Relaxed structures: Pm-3m PrCd(100) on Fm-3m CaO(100)

4 cells of PrCd(100) on 5 of CaO(100), with [001] along [01-3]; the film is strained by −1.6% and −1.6% in the plane and +3.0% along its normal. The learned potential PET-MAD placed the film on the substrate, for up to three pairs of terminations. DFT then relaxed up to 6 Å on each side of the interface, with the rest of the substrate held and the rest of the film rigid, and the same atoms of each slab alone.

The interface (40 Ca, 12 Cd, 40 O and 12 Pr atoms), relaxed in r2SCAN+rVV10:
104
Lattice="3.3892 6.7783 0 -6.7783 3.3892 0 0 0 43.2" pbc="T T F"
Ca -1.694 1.692 6.74
Ca -5.083 5.081 6.74
Ca -1.694 5.081 6.74
Ca 1.696 5.081 6.74
Ca -1.694 8.47 6.74
O -3.39 3.386 6.771
O -0.001 3.386 6.771
O -3.39 6.775 6.771
O -0.001 6.775 6.771
O 3.389 6.775 6.771
O -1.695 1.694 9.115
Ca -6.778 3.388 9.105
Ca -3.389 3.388 9.105
Ca 0.001 3.388 9.105
O -5.085 5.084 9.115
O -1.695 5.084 9.115
O 1.694 5.084 9.115
Ca -3.389 6.777 9.105
Ca 0.001 6.777 9.105
O -1.695 8.473 9.115
O 0 0 11.497
Ca -1.695 1.695 11.497
O -3.389 3.389 11.497
O 0 3.389 11.497
Ca -5.084 5.084 11.497
Ca -1.695 5.084 11.497
Ca 1.695 5.084 11.497
O -3.389 6.778 11.497
O 0 6.778 11.497
Ca -1.695 8.473 11.497
Ca 0 0 13.894
O -1.695 1.695 13.894
Ca -3.389 3.389 13.894
Ca 0 3.389 13.894
O -5.084 5.084 13.894
O -1.695 5.084 13.894
O 1.695 5.084 13.894
Ca -3.389 6.778 13.894
Ca 0 6.778 13.894
O -1.695 8.473 13.894
O 0 0 16.29
Ca -1.695 1.695 16.29
O -3.389 3.389 16.29
O 0 3.389 16.29
Ca -5.084 5.084 16.29
Ca -1.695 5.084 16.29
Ca 1.695 5.084 16.29
O -3.389 6.778 16.29
O 0 6.778 16.29
Ca -1.695 8.473 16.29
Ca 0 0 18.687
O -1.695 1.695 18.687
Ca -3.389 3.389 18.687
Ca 0 3.389 18.687
O -5.084 5.084 18.687
O -1.695 5.084 18.687
O 1.695 5.084 18.687
Ca -3.389 6.778 18.687
Ca 0 6.778 18.687
O -1.695 8.473 18.687
Ca -5.083 5.084 21.033
Ca -1.69 1.678 21.087
O -3.356 3.376 21.072
O -0.03 3.402 21.075
Ca -1.693 5.1 21.088
Ca 1.679 5.082 21.088
O -3.373 6.809 21.075
O 0 6.778 21.112
Ca -1.677 8.474 21.087
O -3.4 10.135 21.072
O -5.077 5.08 23.249
Ca -0.005 3.331 23.437
Ca -6.724 3.379 23.429
Ca -3.371 3.44 23.422
Ca -3.444 6.791 23.431
O -1.625 1.632 23.532
O 1.637 5.017 23.535
Ca 0.007 6.776 23.537
O -1.63 8.539 23.548
O -1.759 5.144 23.553
Pr -1.194 1.431 26.244
Pr 1.445 4.592 26.25
Pr -2.196 5.333 26.217
Pr -1.426 8.984 26.21
Cd -5.079 5.107 28.036
Cd -0.004 6.781 28.271
Cd -1.581 3.43 28.567
Cd -3.337 8.474 28.573
Pr -0.767 0.8 30.274
Pr -4.104 2.615 30.254
Pr 0.847 4.225 30.31
Pr -2.541 6.005 30.293
Cd -1.644 3.409 32.283
Cd -5.033 5.104 32.283
Cd 0.051 6.798 32.283
Cd -3.339 8.493 32.283
Pr -0.799 0.857 34.326
Pr -4.189 2.552 34.326
Pr 0.895 4.246 34.326
Pr -2.494 5.941 34.326
Cd -1.644 3.399 36.262
Cd -5.033 5.094 36.262
Cd 0.051 6.789 36.262
Cd -3.338 8.483 36.262

The strained slab of Pm-3m PrCd(100) alone (12 Cd and 12 Pr atoms), relaxed in r2SCAN+rVV10:
24
Lattice="3.3892 6.7783 0 -6.7783 3.3892 0 0 0 23.04" pbc="T T F"
Pr -0.765 0.858 6.693
Pr -4.154 2.554 6.696
Pr 0.929 4.248 6.69
Pr -2.461 5.943 6.693
Cd -1.609 3.401 8.566
Cd -5.004 5.098 8.568
Cd 0.082 6.787 8.566
Cd -3.31 8.483 8.567
Pr -4.155 2.553 10.549
Pr -0.767 0.858 10.551
Pr 0.928 4.248 10.553
Pr -2.461 5.942 10.551
Cd -1.614 3.4 12.539
Cd -5.003 5.095 12.539
Cd 0.08 6.789 12.539
Cd -3.309 8.484 12.539
Pr -0.77 0.848 14.582
Pr -4.159 2.543 14.582
Pr 0.925 4.237 14.582
Pr -2.464 5.932 14.582
Cd -1.614 3.39 16.518
Cd -5.003 5.085 16.518
Cd 0.08 6.779 16.518
Cd -3.309 8.474 16.518

The interface (40 Ca, 12 Cd, 40 O and 12 Pr atoms), relaxed in r2SCAN+rVV10:
104
Lattice="3.3892 6.7783 0 -6.7783 3.3892 0 0 0 43.2" pbc="T T F"
Ca -1.694 1.692 6.917
O -3.39 3.386 6.947
O -0.001 3.386 6.947
Ca -5.083 5.081 6.917
Ca -1.694 5.081 6.917
Ca 1.696 5.081 6.917
O -3.39 6.775 6.947
O -0.001 6.775 6.947
O 3.389 6.775 6.947
Ca -1.694 8.47 6.917
O -1.695 1.694 9.292
Ca -6.778 3.388 9.282
Ca -3.389 3.388 9.282
Ca 0.001 3.388 9.282
O -5.085 5.084 9.292
O -1.695 5.084 9.292
O 1.694 5.084 9.292
Ca -3.389 6.777 9.282
Ca 0.001 6.777 9.282
O -1.695 8.473 9.292
O 0 0 11.674
Ca -1.695 1.695 11.674
O -3.389 3.389 11.674
O 0 3.389 11.674
Ca -5.084 5.084 11.674
Ca -1.695 5.084 11.674
Ca 1.695 5.084 11.674
O -3.389 6.778 11.674
O 0 6.778 11.674
Ca -1.695 8.473 11.674
Ca 0 0 14.071
O -1.695 1.695 14.071
Ca -3.389 3.389 14.071
Ca 0 3.389 14.071
O -5.084 5.084 14.071
O -1.695 5.084 14.071
O 1.695 5.084 14.071
Ca -3.389 6.778 14.071
Ca 0 6.778 14.071
O -1.695 8.473 14.071
O 0 0 16.467
Ca -1.695 1.695 16.467
O -3.389 3.389 16.467
O 0 3.389 16.467
Ca -5.084 5.084 16.467
Ca -1.695 5.084 16.467
Ca 1.695 5.084 16.467
O -3.389 6.778 16.467
O 0 6.778 16.467
Ca -1.695 8.473 16.467
Ca 0 0 18.864
O -1.695 1.695 18.864
Ca -3.389 3.389 18.864
Ca 0 3.389 18.864
O -5.084 5.084 18.864
O -1.695 5.084 18.864
O 1.695 5.084 18.864
Ca -3.389 6.778 18.864
Ca 0 6.778 18.864
O -1.695 8.473 18.864
Ca -1.694 1.693 21.241
Ca -5.085 5.086 21.241
Ca -1.693 8.469 21.241
O -3.38 3.404 21.253
O -0.003 3.402 21.269
Ca -1.684 5.086 21.271
Ca 1.685 5.08 21.272
O -3.389 6.777 21.268
O 0.004 6.764 21.27
O 3.381 6.762 21.254
O -1.695 1.693 23.523
O -5.076 5.079 23.536
O -1.7 8.474 23.536
Ca -6.734 3.379 23.63
Ca -3.43 3.396 23.625
Ca -3.388 6.777 23.642
Ca -0.023 3.297 23.674
O 1.684 5.048 23.678
O -1.682 5.115 23.678
Ca 0.024 6.866 23.675
Cd 1.552 4.919 26.028
Cd -1.547 5.229 26.026
Cd -2.936 2.438 26.642
Cd -0.446 0.922 26.66
Pr -4.35 5.202 27.83
Pr -2.422 8.325 27.833
Pr -0.754 3.546 28.53
Pr 0.745 6.596 28.527
Cd 0.169 0.672 30.084
Cd -3.566 2.688 30.089
Cd 2.003 4.118 30.212
Cd -2.009 6.021 30.217
Pr -0.853 3.376 32.198
Pr -4.242 5.071 32.198
Pr 0.841 6.765 32.198
Pr -2.548 8.46 32.198
Cd -0.006 0.831 34.306
Cd -3.395 2.526 34.306
Cd 1.689 4.22 34.306
Cd -1.7 5.915 34.306
Pr -0.854 3.368 36.184
Pr -4.243 5.062 36.184
Pr 0.841 6.757 36.184
Pr -2.548 8.451 36.184

The strained slab of Pm-3m PrCd(100) alone (12 Cd and 12 Pr atoms), relaxed in r2SCAN+rVV10:
24
Lattice="3.3892 6.7783 0 -6.7783 3.3892 0 0 0 23.04" pbc="T T F"
Cd -0.005 0.829 6.568
Cd -3.395 2.523 6.568
Cd 1.689 4.218 6.568
Cd -1.7 5.913 6.568
Pr -0.853 3.371 8.505
Pr -4.243 5.065 8.505
Pr 0.841 6.76 8.505
Pr -2.548 8.454 8.505
Cd -0.007 0.832 10.535
Cd -3.396 2.526 10.535
Cd 1.688 4.221 10.535
Cd -1.701 5.915 10.535
Pr -0.855 3.374 12.535
Pr -4.244 5.069 12.535
Pr 0.839 6.764 12.535
Pr -2.55 8.458 12.535
Cd -0.008 0.83 14.643
Cd -3.397 2.524 14.643
Cd 1.687 4.219 14.643
Cd -1.702 5.913 14.643
Pr -0.856 3.366 16.521
Pr -4.245 5.061 16.521
Pr 0.839 6.755 16.521
Pr -2.55 8.45 16.521
